Relaxed structures: amorphous SiO2/HfO2 with an oxide layer of 75% Y and 25% Ce

Each slab has the added oxide between SiO2 below and HfO2 above. Learned potentials melted, quenched and relaxed it. DFT then relaxed only its middle, for up to 12 steps.

A slab (Ce2Hf24O109Si24Y6), relaxed in r2SCAN:
165
Lattice="10.5 0 0 0 10.5 0 0 0 29" pbc="T T F"
O 5.556 5.339 5.258
O 2.915 6.08 5.285
O 3.831 10.454 5.297
O 4.749 7.971 5.378
O 6.627 9.704 5.401
O 1.243 9.675 5.532
O 7.293 3.114 5.81
Si 4.431 6.442 5.763
O 9.223 9.119 5.8
Si 5.069 9.499 5.837
O 1.045 4.351 5.919
O 0.517 7.113 5.917
Si 2.395 0.167 6.095
O 1.891 1.73 6.15
O 9.864 2.401 6.221
Si 1.555 5.878 6.174
Si 6.113 4.17 6.256
Si 0.204 8.68 6.309
Si 7.862 9.688 6.478
Si 0.844 2.901 6.655
O 4.822 3.277 6.729
Si 8.362 2.306 6.787
O 8.015 0.734 6.966
O 4.457 6.346 7.377
O 5.171 9.845 7.436
O 6.718 4.893 7.595
O 2.683 10.059 7.582
O 7.599 8.615 7.693
O 1.917 5.953 7.755
O 0.293 8.938 7.915
Si 4.509 2.993 8.308
O 8.348 3.036 8.258
O 0.941 3.118 8.268
Si 3.371 5.82 8.44
Si 4.021 10.445 8.418
O 3.85 1.557 8.507
Si 7.117 3.914 8.839
O 3.652 4.265 8.858
O 5.876 2.946 9.189
O 0.497 0.764 9.303
Si 7.709 8.695 9.313
Si 0.113 9.697 9.341
Si 0.707 2.353 9.682
O 9.051 9.488 9.746
O 3.458 6.636 9.829
O 7.56 7.211 9.868
O 4.016 9.832 9.894
O 7.757 4.665 10.082
O 6.574 9.561 10.106
O 9.809 2.913 10.331
O 0.961 9.009 10.544
O 1.845 2.686 10.765
Si 7.254 5.977 10.871
Si 5.186 9.41 10.927
O 5.654 5.65 10.996
Si 4.295 6.481 11.22
O 4.865 7.976 11.566
Si 9.464 2.89 11.891
Si 1.097 8.667 12.111
O 5.315 10.491 12.133
O 9.666 1.246 12.206
O 8.008 6.152 12.244
O 3.359 5.809 12.37
O 7.935 2.986 12.486
Y 2.147 3.684 12.615
O 0.875 7.163 12.583
O 2.558 9.039 12.737
O 10.38 3.847 12.787
Ce 7.328 0.811 12.973
O 4.141 2.7 13.15
O 0.023 9.54 13.06
Y 3.555 0.367 13.439
Si 0.125 0.644 13.39
O 1.57 1.338 13.365
Y 8.3 4.992 13.937
Hf 2.389 6.985 13.969
O 7.537 9.834 14.283
Si 5.122 3.057 14.42
O 6.112 1.705 14.539
O 6.04 4.388 14.509
O 9.758 0.847 14.735
O 1.849 5.172 14.796
O 4.185 7.455 14.783
O 9.977 6.187 14.942
O 7.497 6.802 14.977
Y 9.101 8.206 15.015
O 1.733 8.101 15.485
O 3.897 10.36 15.524
O 4.039 3.047 15.643
O 10.236 3.731 15.637
Si 0.477 5.201 15.729
Y 5.681 6.245 15.856
O 1.614 1.215 16.441
Hf 10.322 1.917 16.37
Y 6.855 0.021 16.502
Hf 3.457 8.48 16.464
Hf 3.541 1.501 16.718
O 8.512 9.003 16.912
O 5.518 8.729 17.1
O 8.51 1.573 17.228
O 0.535 5.582 17.313
O 3.741 6.517 17.333
O 5.437 1.417 17.487
O 6.496 5.452 17.729
O 3.275 9.331 18.316
O 0.166 2.415 18.381
O 0.218 9.295 18.415
O 3.287 2.377 18.526
O 7.07 10.305 18.784
Hf 8.745 9.088 18.9
Hf 8.754 2.171 19.133
Hf 5.429 9.127 19.137
O 7.037 3.139 19.25
Hf 3.439 5.855 19.151
Hf 5.241 2.254 19.309
Hf 0.304 5.728 19.301
O 7.08 7.806 19.352
O 1.845 7.076 19.541
O 1.896 4.46 19.601
Ce 7.066 5.626 19.559
Hf 1.686 9.197 19.58
Hf 1.653 2.388 19.668
O 9.528 7.25 19.838
O 4.607 4.218 19.87
O 9.435 4.173 19.868
O 4.52 7.365 19.933
O 4.716 0.435 19.986
O 9.293 0.45 19.959
O 1.939 0.546 20.144
O 0.49 2.239 21.543
O 5.74 2.239 21.541
O 0.491 5.739 21.545
O 5.741 5.741 21.543
O 0.494 9.234 21.548
O 5.742 9.237 21.544
O 3.213 2.247 21.737
O 8.463 2.238 21.735
O 3.212 5.75 21.739
O 8.464 5.742 21.739
O 3.213 9.245 21.739
O 8.465 9.239 21.738
Hf 4.329 0.495 22.025
Hf 9.579 0.49 22.026
Hf 4.328 3.998 22.025
Hf 9.579 3.99 22.026
Hf 4.331 7.496 22.027
Hf 9.582 7.491 22.031
Hf 1.743 2.245 23.127
Hf 6.991 2.238 23.126
Hf 1.743 5.746 23.131
Hf 6.994 5.74 23.128
Hf 1.746 9.243 23.132
Hf 6.994 9.239 23.128
O 0.448 0.495 23.501
O 2.889 0.497 23.55
O 5.696 0.493 23.5
O 0.447 3.996 23.501
O 5.697 3.994 23.499
O 8.138 3.988 23.549
O 0.452 7.49 23.506
O 5.702 7.491 23.501
O 8.139 0.489 23.55
O 2.889 3.997 23.551
O 2.895 7.498 23.558
O 8.143 7.491 23.556

A slab (Ce2Hf24O109Si24Y6), relaxed in r2SCAN:
165
Lattice="10.5 0 0 0 10.5 0 0 0 29" pbc="T T F"
O 7.792 6.409 5.105
O 9.318 0.576 5.218
O 5.131 6.697 5.213
O 0.735 9.336 5.242
O 4.4 3.028 5.295
O 6.5 4.325 5.258
O 9.634 3.344 5.388
O 7.236 1.981 5.543
O 1.735 3.892 5.48
O 2.828 7.731 5.502
O 10.344 5.91 5.596
Si 6.416 5.857 5.679
Si 8.843 1.992 5.878
Si 5.953 2.95 5.859
O 9.013 8.357 5.858
Si 0.259 4.372 5.999
Si 9.833 9.723 5.955
Si 9.035 6.769 6.06
Si 2.049 9.017 6.1
Si 3.193 3.701 6.208
O 2.794 10.474 6.207
Si 3.943 6.858 6.315
O 3.531 5.275 6.689
O 3.059 2.506 7.33
O 6.294 5.914 7.309
O 9.304 1.963 7.447
O 5.747 2.725 7.449
Si 2.815 0.906 7.56
O 0.318 4.396 7.626
O 8.743 6.346 7.633
O 4.352 7.884 7.552
O 1.593 8.544 7.582
O 9.842 10.011 7.555
Si 10.226 0.905 8.281
O 1.346 0.961 8.251
O 3.918 0.04 8.445
Si 7.461 5.685 8.411
O 7.516 4.09 8.728
Si 4.211 8.952 8.818
Si 6.371 2.933 8.942
Si 1.543 7.873 9.061
Si 0.771 4.699 9.154
O 1.039 6.339 9.192
O 6.647 1.36 9.347
O 2.073 3.964 9.689
O 7.098 6.555 9.712
O 3.045 8.2 9.67
O 9.793 1.299 9.802
O 0.511 8.834 9.836
O 5.507 9.334 9.822
O 9.998 4.059 10.067
O 5.601 3.588 10.208
Si 5.726 0.454 10.369
Si 9.702 2.613 10.758
O 4.417 1.184 10.856
Y 3.565 3.229 10.999
Si 0.579 9.085 11.42
Ce 6.973 7.657 11.518
O 6.785 0.185 11.647
O 8.208 2.502 11.553
O 1.234 0.066 11.708
O 9.434 9.011 11.779
O 0.183 2.418 12
O 1.424 8.008 12.207
Y 6.624 4.132 12.311
O 4.503 4.872 12.266
O 7.686 5.998 12.251
Si 7.568 1.297 12.574
Si 1.311 1.425 12.589
O 2.574 2.405 12.781
O 5.302 7.326 13.089
Si 8.972 9.357 13.308
O 8.762 0.497 13.354
Si 4.667 5.88 13.54
O 6.631 2.177 13.551
O 7.554 8.677 13.568
O 1.063 0.978 14.119
Y 2.07 8.251 14.209
O 10.201 8.914 14.241
O 5.809 5.016 14.371
O 3.311 6.177 14.379
O 3.837 9.286 14.951
O 10.372 3.472 15.133
Y 5.838 8.641 15.088
Y 2.039 2.94 15.193
O 4.08 1.949 15.495
Hf 10.462 0.38 15.649
O 7.642 3.737 15.619
O 1.241 6.798 15.731
Hf 5.957 2.211 15.82
O 6.263 0.202 15.921
O 8.281 6.675 15.96
O 8.812 1.546 16.124
Si 9.125 3.17 16.066
O 5.204 6.8 16.221
Hf 9.982 7.725 16.195
O 1.212 9.452 16.169
O 8.954 9.537 16.239
Hf 6.726 5.502 16.296
Hf 3.123 6.309 16.511
O 1.158 1.562 16.78
O 2.723 4.314 16.768
Y 3.157 10.395 16.762
O 5.53 3.924 17.214
Hf 7.697 0.028 17.445
O 3.09 8.09 17.388
O 9.292 3.608 17.63
O 6.817 1.852 17.863
O 6.922 8.768 17.942
O 3.672 1.831 18.141
O 10.293 7.88 18.076
Hf 3.694 3.838 18.535
O 7.128 5.617 18.48
O 3.562 5.892 18.617
O 9.353 0.332 18.683
Hf 7.013 3.546 18.937
O 3.846 9.886 18.937
Ce 10.476 2.286 19.03
Hf 3.479 7.843 19.319
Hf 7.108 7.452 19.397
O 1.272 0.432 19.488
Hf 10.461 9.22 19.458
Hf 3.124 0.971 19.8
O 2.066 3.079 19.795
O 5.266 3.456 19.9
O 8.672 3.131 20.018
O 5.345 8.023 20.034
O 1.724 8.393 20.057
O 8.693 8.466 20.074
O 0.012 1.826 21.664
O 3.509 1.827 21.664
O 7.01 1.827 21.666
O 0.012 7.077 21.656
O 3.512 7.078 21.656
O 7.013 7.078 21.657
O 7.015 9.607 21.85
O 0.012 4.353 21.854
O 3.509 4.353 21.851
O 7.011 4.354 21.853
O 0.011 9.604 21.854
O 3.517 9.606 21.853
Hf 1.76 3.235 22.146
Hf 5.259 3.238 22.143
Hf 8.76 3.238 22.145
Hf 1.764 8.49 22.136
Hf 5.265 8.49 22.137
Hf 8.762 8.489 22.139
Hf 0.012 0.573 23.247
Hf 3.514 0.573 23.247
Hf 7.014 0.574 23.247
Hf 0.013 5.825 23.241
Hf 3.511 5.826 23.239
Hf 7.012 5.826 23.241
O 1.76 1.866 23.622
O 5.257 1.87 23.62
O 8.764 1.868 23.62
O 1.76 7.118 23.609
O 5.262 7.121 23.611
O 8.765 7.119 23.613
O 1.762 4.676 23.671
O 5.26 4.68 23.665
O 8.761 4.678 23.668
O 1.765 9.924 23.666
O 5.267 9.927 23.669
O 8.76 9.925 23.672

A slab (Ce2Hf24O109Si24Y6), relaxed in r2SCAN:
165
Lattice="10.5 0 0 0 10.5 0 0 0 29" pbc="T T F"
O 3.676 7.601 5.09
O 3.082 10.198 5.224
O 5.307 5.463 5.305
O 2.122 2.226 5.387
O 2.661 4.949 5.38
O 0.123 4.007 5.582
O 5.762 9.239 5.597
Si 3.829 6.07 5.687
O 0.396 0.261 5.815
O 7.866 4.524 5.839
O 7.292 7.121 5.83
Si 4.127 9.036 5.769
O 8.884 2.026 5.94
Si 1.704 3.715 5.943
O 8.358 9.813 5.894
Si 1.979 0.696 5.963
Si 6.698 5.622 6.186
Si 9.169 3.607 6.264
Si 7.172 8.71 6.263
Si 9.377 0.523 6.392
O 3.804 6.419 7.27
O 4.008 9.13 7.386
O 1.901 3.538 7.546
O 2.336 0.606 7.557
O 6.119 5.39 7.738
O 9.402 3.874 7.849
O 7.287 8.563 7.897
O 9.405 0.626 8.019
O 8.967 6.445 8.133
Si 3.455 10.267 8.381
Si 4.685 5.792 8.461
Si 9.754 5.168 8.754
O 0.86 5.498 8.806
Si 8.414 7.812 8.807
O 4.608 0.813 8.904
Si 2.039 4.356 8.914
O 3.631 4.666 9.063
O 9.888 8.501 9.153
Si 9.222 1.004 9.592
O 2.696 9.462 9.563
O 4.976 6.72 9.72
O 8.463 2.4 9.878
O 1.558 3.432 10.138
O 0.239 1.081 10.268
O 9.3 4.852 10.266
O 7.713 7.793 10.284
O 8.292 10.417 10.36
Si 4.451 1.183 10.49
Ce 1.126 8.367 10.563
O 2.848 1.264 10.833
Si 1.39 2.049 10.909
Si 8.482 3.621 10.978
O 2.605 6.761 10.973
O 5.077 2.512 11.12
Si 4.185 6.538 11.146
O 6.981 4.218 11.187
Si 8.198 9.039 11.22
O 4.864 10.395 11.402
O 4.573 5.092 11.813
Si 5.611 3.85 11.934
O 4.871 7.71 12.038
O 9.588 8.771 11.964
Si 5.432 9.168 12.323
O 9.102 3.137 12.351
O 7.032 9.229 12.366
O 1.324 2.178 12.501
O 1.632 9.237 12.454
Y 2.77 0.397 13.081
O 5.809 3.47 13.501
O 4.692 9.567 13.717
Y 10.206 2.445 14.038
Y 10.261 9.259 14.019
O 1.103 0.476 14.352
O 10.079 7.074 14.453
O 8.907 0.625 14.73
O 2.202 6.008 14.752
O 10.281 4.573 15.017
Si 6.039 3.933 15.08
Si 0.643 5.991 15.092
O 6.609 5.458 15.216
O 3.52 0.356 15.446
Si 4.73 9.738 15.368
O 6.204 10.285 15.666
O 7.182 2.941 15.768
O 4.566 3.929 15.803
Y 8.606 5.858 16.044
O 0.5 2.112 16.138
Y 3.816 6.051 16.105
O 4.249 8.385 16.107
Hf 7.72 0.933 16.245
O 0.394 9.315 16.25
Hf 1.645 0.429 16.299
O 0.392 6.338 16.686
O 8.377 10.08 17.713
O 2.276 1.718 17.819
O 8.9 1.996 17.787
O 2.383 4.54 17.833
O 2.522 7.101 17.794
O 8.944 7.402 17.823
Hf 0.63 8.05 17.827
O 5.992 1.817 17.887
Ce 0.446 3.266 17.905
O 8.904 4.674 17.92
Y 4.081 3.086 18.023
O 5.674 7.168 17.996
O 2.25 9.655 17.986
O 5.829 4.504 18.119
O 5.612 9.693 18.226
Hf 3.998 8.447 18.419
Hf 7.393 3.223 18.478
Hf 7.283 8.457 18.466
Hf 9.148 0.555 19.478
O 0.38 1.702 19.539
Hf 2.281 5.732 19.524
O 0.488 6.926 19.54
Hf 2.155 0.542 19.562
Hf 5.694 0.648 19.606
Hf 5.672 5.813 19.617
Hf 9.186 5.913 19.581
O 3.955 1.64 19.716
O 0.279 9.677 19.783
O 7.469 1.757 19.935
O 0.422 4.466 19.91
O 3.938 6.979 19.854
O 7.441 6.98 19.875
O 3.934 4.449 20.001
O 7.492 4.468 20.084
O 3.823 9.656 20.056
O 7.479 9.668 20.063
O 2.171 0.324 21.678
O 5.671 0.327 21.672
O 9.162 0.326 21.674
O 2.173 5.575 21.682
O 5.675 5.578 21.684
O 9.165 5.576 21.686
O 2.176 3.047 21.871
O 5.672 3.05 21.876
O 9.171 3.05 21.874
O 2.174 8.296 21.874
O 5.677 8.296 21.877
O 9.173 8.296 21.874
Hf 0.424 4.163 22.163
Hf 3.924 4.163 22.165
Hf 7.422 4.166 22.168
Hf 0.423 9.411 22.159
Hf 3.926 9.41 22.158
Hf 7.424 9.412 22.158
Hf 2.173 1.574 23.261
Hf 5.672 1.572 23.261
Hf 9.17 1.575 23.26
Hf 2.175 6.826 23.266
Hf 5.676 6.825 23.27
Hf 9.173 6.827 23.27
O 0.416 0.279 23.631
O 3.926 0.276 23.631
O 7.419 0.279 23.632
O 0.425 5.529 23.638
O 3.924 5.529 23.64
O 7.421 5.529 23.648
O 0.424 2.719 23.683
O 3.921 2.719 23.69
O 7.422 2.721 23.69
O 0.424 7.972 23.688
O 3.925 7.971 23.688
O 7.426 7.974 23.692

A slab (Ce2Hf24O109Si24Y6), relaxed in r2SCAN:
165
Lattice="10.5 0 0 0 10.5 0 0 0 29" pbc="T T F"
O 2.317 4.683 5.039
O 4.77 3.497 5.232
O 10.159 4.002 5.202
O 4.715 6.122 5.31
O 7.372 3.883 5.591
Si 3.841 4.795 5.631
O 1.594 2.268 5.813
Si 1.159 3.825 5.828
O 6.919 7.622 5.843
O 6.469 1.469 6.065
Si 6.066 3.047 6.116
O 2.811 0.039 6.185
Si 8.874 3.632 6.153
O 8.157 9.908 6.186
Si 5.41 7.195 6.32
O 8.982 2.022 6.447
O 4.389 8.449 6.388
O 9.612 7.793 6.6
Si 7.846 0.887 6.742
Si 8.081 8.376 6.727
Si 2.26 1.358 6.962
Si 3.17 9.232 7.079
O 3.602 4.779 7.231
O 1.856 8.238 7.245
O 1.033 4.197 7.414
O 8.996 4.578 7.476
O 5.712 3.369 7.687
Si 0.318 7.854 7.721
O 3.384 2.216 7.774
O 5.585 6.609 7.835
O 1.217 0.791 8.064
Si 4.162 3.597 8.173
O 7.768 0.681 8.328
Si 10.361 4.846 8.328
O 7.567 8.204 8.287
O 0.245 6.421 8.494
O 3.718 9.927 8.455
O 10.392 9.069 8.697
Si 6.373 7.409 9.006
Si 0.438 0.029 9.25
O 9.812 1.124 9.507
Si 8.245 1.197 9.739
O 5.476 8.516 9.7
O 4.106 3.795 9.763
O 10.226 4.274 9.825
Si 4.092 9.276 9.929
O 6.763 6.377 10.179
O 8.136 2.674 10.397
O 2.945 8.249 10.401
O 7.604 0.028 10.596
O 0.996 10.462 10.788
Si 9.462 3.432 11.028
Si 4.662 3.428 11.249
O 4.383 10.2 11.217
O 5.385 1.978 11.382
O 1.517 6.403 11.426
O 5.938 4.368 11.586
Si 5.982 5.987 11.557
O 0.01 2.395 11.728
O 4.444 6.566 11.71
Y 9.868 6.579 11.712
Si 2.861 7.224 11.692
O 8.536 8.331 11.753
Si 8.111 9.834 11.954
Si 0.342 0.811 12.082
O 8.983 4.548 12.074
Si 5.249 0.598 12.245
O 3.466 3.728 12.288
O 9.361 0.216 12.528
O 6.69 10.313 12.782
O 6.857 6.346 12.857
O 2.792 7.874 13.2
O 1.349 0.714 13.295
O 4.615 0.882 13.668
O 10.354 7.074 13.737
Si 3.428 4.271 13.851
Y 7.216 4.127 14.117
O 4.889 4.809 14.22
O 2.285 5.42 14.195
Ce 5.475 7.131 14.477
O 2.811 3.055 14.714
Hf 1.5 7.339 14.713
Y 2.709 0.901 14.869
O 7.36 8.393 14.929
O 4.819 9.104 14.92
O 9.181 4.597 14.95
Y 6.461 0.057 15.09
O 6.561 2.328 15.333
Y 0.748 3.947 15.283
O 6.869 5.751 15.528
Ce 8.814 6.905 15.56
O 2.286 9.085 15.752
O 10.431 8.405 16.008
O 0.889 1.928 16.182
O 0.757 5.946 16.251
O 4.754 0.525 16.568
O 4.806 7.202 16.642
Hf 4.036 9.054 16.766
Hf 5.935 2.238 17.295
O 4.612 3.853 17.441
O 7.327 0.653 17.547
O 7.856 7.085 17.613
Hf 0.925 9.048 17.587
Y 6.091 5.646 17.678
O 2.369 0.157 17.812
O 7.274 3.743 17.8
O 2.418 7.517 17.841
O 1.785 3.869 17.993
Hf 0.936 1.806 18.129
O 10.256 0.004 18.34
Hf 0.988 5.824 18.258
O 10.498 7.661 18.739
O 4.588 9.098 18.835
O 9.717 2.364 18.915
O 9.773 5.259 19.001
O 4.668 1.967 19.112
Hf 8.415 0.47 19.168
Hf 3.55 3.817 19.153
O 4.581 5.681 19.311
Hf 8.407 3.803 19.418
Hf 8.642 7.242 19.389
Hf 3.558 0.31 19.479
Hf 3.553 7.41 19.508
O 2.201 1.997 19.818
O 7.825 9.095 19.798
O 7.38 5.635 19.887
O 2.171 5.709 19.892
O 7.399 2.059 19.974
O 2.27 9.112 19.974
O 3.407 0.346 21.538
O 8.658 0.339 21.546
O 3.405 3.847 21.542
O 8.656 3.844 21.545
O 8.652 7.344 21.544
O 3.401 7.355 21.54
O 0.881 0.347 21.733
O 6.132 0.345 21.738
O 0.88 3.848 21.734
O 6.132 3.846 21.739
O 0.876 7.348 21.733
O 6.127 7.346 21.736
Hf 1.997 2.097 22.023
Hf 7.247 2.095 22.032
Hf 1.994 5.599 22.024
Hf 7.244 5.598 22.03
Hf 1.996 9.097 22.022
Hf 7.246 9.095 22.029
Hf 4.66 0.344 23.123
Hf 9.915 0.343 23.125
Hf 4.66 3.845 23.126
Hf 9.912 3.844 23.127
Hf 4.657 7.347 23.124
Hf 9.91 7.346 23.126
O 0.561 2.094 23.547
O 3.369 2.098 23.495
O 8.621 2.097 23.501
O 0.559 5.596 23.549
O 3.365 5.601 23.495
O 8.618 5.598 23.5
O 0.561 9.096 23.549
O 3.368 9.102 23.496
O 8.618 9.095 23.502
O 5.809 2.095 23.552
O 5.806 5.596 23.552
O 5.808 9.094 23.552

A slab (Ce2Hf24O109Si24Y6), relaxed in r2SCAN:
165
Lattice="10.5 0 0 0 10.5 0 0 0 29" pbc="T T F"
O 1.498 8.148 5.006
O 4.139 8.991 5.136
O 9.318 9.075 5.108
O 3.448 6.298 5.426
O 6.758 9.815 5.375
Si 2.994 7.885 5.609
Si 0.307 8.926 5.797
O 0.81 10.486 5.9
Si 8.231 9.89 6.034
Si 5.265 9.789 6.062
O 5.073 0.924 6.236
O 8.931 0.849 6.426
O 4.364 3.748 6.466
O 0.397 2.699 6.678
Si 3.603 5.219 6.687
Si 0.012 1.104 6.789
Si 4.455 2.186 7.073
O 2.082 4.79 7.117
O 2.825 8.132 7.217
O 10.45 8.149 7.215
O 2.952 1.601 7.272
O 5.263 8.869 7.439
O 8.076 9.159 7.467
Si 1.056 3.74 7.787
O 4.382 6.175 7.794
O 8.307 6.559 7.886
Si 9.045 8.014 8.045
Si 4.171 7.804 8.075
O 0.596 0.721 8.287
O 5.297 2.321 8.472
Si 2.056 1.378 8.605
O 6.665 4.502 8.587
O 10.365 4.466 8.593
O 1.82 2.939 8.985
Si 7.68 5.633 9.149
Si 6.289 3.134 9.454
O 4.05 8.037 9.642
O 9.153 8.415 9.625
O 2.882 0.594 9.685
O 7.461 2.083 9.743
Y 7.689 0.045 10.044
Si 10.066 4.126 10.174
O 8.588 4.766 10.185
O 7.227 6.824 10.215
O 5.781 9.857 10.412
O 10.118 2.542 10.482
O 5.553 3.617 10.826
Si 8.458 7.612 10.943
Si 4.618 8.875 10.927
Si 2.925 0.68 11.309
O 0.531 4.816 11.263
O 9.487 0.318 11.565
O 3.378 9.678 11.646
O 9.506 6.768 11.736
O 1.464 1.101 11.823
O 4.015 1.738 11.796
Si 10.451 1.666 11.81
O 8.019 8.882 11.849
O 5.111 7.838 12.062
Si 4.904 3.031 12.189
Si 0.35 6.038 12.335
O 1.622 6.951 12.465
Si 9.094 9.762 12.821
O 3.918 4.085 12.94
O 9.994 2.372 13.138
O 6.036 2.514 13.265
O 10.261 8.946 13.467
Si 4.903 7.804 13.669
O 8.167 0.1 13.833
O 10.453 5.565 13.855
O 3.995 6.495 14.072
O 3.92 8.971 14.193
O 7.952 4.647 14.283
Y 1.759 8.157 14.25
Si 3.7 4.915 14.354
O 6.348 7.755 14.4
Y 8.369 2.378 14.471
Si 9.38 5.109 14.966
O 1.583 10.275 15.016
Hf 5.274 2.309 15.141
O 5.001 4.445 15.24
O 2.424 4.672 15.259
O 3.392 1.941 15.425
O 5.716 0.384 15.481
Y 7.362 9.501 15.622
O 9.733 3.756 15.818
Ce 6.728 5.863 15.88
O 8.876 6.303 15.941
Y 3.638 10.273 15.939
O 9.159 1.225 16.23
O 6.691 2.904 16.356
O 9.405 8.987 16.409
Hf 0.257 10.481 16.367
O 2.471 8.267 16.527
Y 2.568 3.275 17.022
O 6.606 7.874 16.96
O 0.986 1.55 17.424
Hf 9.698 2.676 17.652
O 4.399 1.899 17.887
O 7.054 5.086 17.915
O 0.655 4.033 18.122
O 4.215 4.492 18.069
O 4.193 9.752 18.142
O 0.782 9.535 18.236
O 7.493 10.049 18.23
Hf 5.935 3.192 18.304
Hf 2.604 8.324 18.476
Ce 9.172 8.378 18.469
O 7.871 2.587 18.621
Hf 5.91 8.579 18.703
O 9.629 6.421 19.062
O 4.402 7.319 19.062
O 2.006 6.574 19.182
O 9.753 1.499 19.439
O 7.304 7.431 19.582
Hf 4.227 0.73 19.681
Hf 0.643 5.172 19.725
Hf 3.97 5.482 19.732
Hf 7.781 5.515 19.746
Hf 0.911 0.464 19.794
Hf 7.774 0.826 19.791
O 2.462 1.618 19.81
O 5.931 1.825 19.924
O 5.888 4.58 20.171
O 2.468 9.524 20.223
O 2.43 4.334 20.321
O 9.356 4.303 20.316
O 9.373 9.645 20.255
O 5.877 9.807 20.293
O 4.162 0.344 21.902
O 7.682 0.346 21.907
O 0.677 0.352 21.908
O 0.679 5.601 21.903
O 4.179 5.597 21.906
O 7.66 5.6 21.907
O 0.673 3.078 22.105
O 4.171 3.068 22.089
O 7.667 3.074 22.095
O 0.677 8.324 22.095
O 4.175 8.32 22.097
O 7.679 8.324 22.105
Hf 2.425 4.191 22.386
Hf 5.917 4.193 22.39
Hf 9.42 4.189 22.388
Hf 2.426 9.442 22.388
Hf 5.925 9.435 22.387
Hf 9.429 9.443 22.394
Hf 0.673 1.605 23.491
Hf 4.169 1.604 23.483
Hf 7.67 1.607 23.486
Hf 0.677 6.857 23.485
Hf 4.174 6.854 23.49
Hf 7.674 6.853 23.492
O 5.92 0.313 23.85
O 2.421 0.313 23.863
O 9.427 0.315 23.865
O 2.427 2.756 23.914
O 5.917 2.754 23.914
O 9.415 2.754 23.913
O 2.427 5.564 23.857
O 5.92 5.561 23.868
O 9.422 5.564 23.854
O 2.424 8.006 23.916
O 5.924 8.004 23.917
O 9.429 8.004 23.917

A slab (Ce2Hf24O109Si24Y6), relaxed in r2SCAN:
165
Lattice="10.5 0 0 0 10.5 0 0 0 29" pbc="T T F"
O 9.98 6.447 5.097
O 8.835 9.25 5.118
O 1.002 4.284 5.443
O 8.344 1.584 5.524
Si 9.176 7.733 5.735
O 8.813 4.104 5.838
O 4.013 0.08 5.899
O 3.7 4.014 5.861
Si 10.143 5.045 5.937
O 7.734 7.048 5.928
O 5.351 8.254 5.891
Si 8.335 0.041 6.047
O 2.123 1.965 5.964
O 6.27 3.27 6.109
Si 2.203 3.553 6.269
O 1.362 9.98 6.322
Si 7.845 2.907 6.36
O 6.756 10.362 6.386
O 5.545 5.747 6.479
Si 5.262 9.753 6.515
Si 2.582 0.539 6.551
Si 6.294 7.138 6.609
Si 5.084 4.227 6.677
O 10.095 8.07 7.032
O 9.394 0.018 7.302
Si 0.196 9.522 7.388
O 10.331 5.324 7.54
O 1.98 3.914 7.857
O 7.871 2.614 7.975
O 4.989 9.603 8.102
O 2.798 0.661 8.15
O 4.756 4.007 8.246
O 6.611 7.559 8.156
Si 0.583 4.335 8.586
O 10.26 2.956 8.759
O 0.914 9.46 8.836
Si 5.999 8.763 9.105
Si 8.838 2.435 9.241
Si 2.083 10.443 9.442
O 7.127 9.729 9.739
O 9.002 0.977 9.841
Si 4.961 4.354 9.781
O 6.364 5.172 9.854
O 0.742 5.131 9.961
O 3.025 9.317 10.12
O 3.696 5.289 10.173
O 8.768 6.04 10.309
O 5.251 8.174 10.437
O 8.294 3.388 10.47
O 1.668 0.974 10.58
Si 7.675 4.904 10.723
Si 8.138 10.465 10.777
O 5.052 3.157 10.892
Si 10.279 6.005 10.898
O 0.401 7.454 11.141
Si 3.886 8.579 11.214
O 9.147 9.345 11.363
Si 3.336 5.632 11.703
O 3.226 7.229 11.836
O 7.587 0.833 12
O 1.996 4.915 12.224
Si 10.319 8.614 12.162
O 7.463 4.863 12.303
O 10.059 5.213 12.35
Si 4.715 3.333 12.516
O 4.014 9.602 12.501
Y 1.866 1.05 12.668
O 4.471 4.981 12.657
O 0.994 9.467 12.834
O 3.444 2.479 12.945
Y 8.157 2.632 12.966
O 0.319 2.77 13.005
Si 0.752 4.322 13.074
O 9.74 7.746 13.419
O 5.993 3.008 13.454
Y 8.169 6.273 13.817
Si 3.979 9.394 14.129
O 6.252 6.671 14.51
O 3.405 7.885 14.457
O 0.945 4.929 14.572
Y 1.133 7.314 14.646
O 5.46 9.544 14.739
O 2.894 10.417 14.783
O 7.683 1.718 14.978
O 8.455 4.364 14.981
Hf 4.601 6.533 15.435
O 4.337 4.543 15.454
Hf 6.824 0.098 15.724
Ce 6.279 3.422 15.677
O 9.543 6.89 15.994
O 8.504 9.568 16.068
O 5.299 1.571 16.208
Ce 2.287 3.943 16.339
O 2.435 6.239 16.315
O 1.83 1.954 16.377
O 1.125 8.616 16.35
Hf 9.078 5.154 16.722
Hf 2.229 10.491 16.769
O 7.036 5.322 16.97
O 5.059 7.102 17.251
Hf 9.736 8.733 17.314
O 0.194 4.191 17.51
O 3.348 8.932 17.609
O 6.435 10.43 17.713
O 0.479 10.408 17.846
O 7.016 2.743 17.905
O 4.028 3.339 17.857
Hf 2.114 7.364 18.016
Hf 5.222 1.624 18.297
Hf 6.557 6.742 18.401
O 3.342 0.69 18.465
O 0.205 7.173 18.495
O 8.048 8.202 18.541
O 8.552 5.43 18.899
O 2.454 5.581 18.971
Y 0.172 1.433 19.362
Hf 7.352 3.888 19.468
Y 0.264 5.041 19.529
O 5.725 5.337 19.524
Hf 3.988 9.473 19.497
Hf 7.24 9.838 19.493
O 8.943 0.225 19.565
Hf 3.82 4.266 19.566
O 5.659 8.22 19.85
O 5.505 0.346 19.941
O 5.508 2.904 20.021
O 9.201 3.036 19.99
O 2.047 3.065 20.001
O 2.428 8.235 19.952
O 0.367 4.197 21.629
O 3.866 4.196 21.632
O 7.37 4.2 21.634
O 0.372 9.446 21.641
O 3.881 9.45 21.64
O 7.376 9.451 21.644
O 0.372 1.672 21.823
O 3.872 1.674 21.829
O 7.372 1.677 21.836
O 0.372 6.926 21.827
O 3.872 6.926 21.827
O 7.372 6.927 21.834
Hf 2.121 2.791 22.114
Hf 5.621 2.792 22.12
Hf 9.123 2.792 22.117
Hf 2.123 8.042 22.122
Hf 5.623 8.043 22.126
Hf 9.123 8.045 22.127
Hf 0.374 0.21 23.219
Hf 3.873 0.208 23.221
Hf 7.373 0.209 23.225
Hf 0.37 5.455 23.212
Hf 3.868 5.456 23.213
Hf 7.37 5.457 23.218
O 2.12 1.359 23.645
O 5.62 1.359 23.65
O 9.127 1.36 23.647
O 2.119 4.166 23.582
O 5.619 4.166 23.587
O 9.121 4.168 23.586
O 2.121 6.606 23.643
O 5.618 6.606 23.649
O 9.123 6.607 23.647
O 2.125 9.417 23.591
O 5.624 9.419 23.596
O 9.124 9.418 23.599
